Relaxed crystal structures

CaCoO3 (Pm-3m), relaxed in r2SCAN:
{"group": "Pm-3m", "cell": {"a": 3.718}, "sites": [["Ca", "1a", 0, 0, 0], ["Co", "1b", 0.5, 0.5, 0.5], ["O", "3c", 0, 0.5, 0.5]]}

KCoO3 (Pm-3m), relaxed in r2SCAN:
{"group": "Pm-3m", "cell": {"a": 3.802}, "sites": [["K", "1a", 0, 0, 0], ["Co", "1b", 0.5, 0.5, 0.5], ["O", "3c", 0, 0.5, 0.5]]}

KFeO3 (Pm-3m), relaxed in r2SCAN:
{"group": "Pm-3m", "cell": {"a": 3.801}, "sites": [["K", "1a", 0, 0, 0], ["Fe", "1b", 0.5, 0.5, 0.5], ["O", "3c", 0, 0.5, 0.5]]}

AgFeO3 (Pm-3m), relaxed in r2SCAN:
{"group": "Pm-3m", "cell": {"a": 3.738}, "sites": [["Ag", "1a", 0, 0, 0], ["Fe", "1b", 0.5, 0.5, 0.5], ["O", "3c", 0, 0.5, 0.5]]}
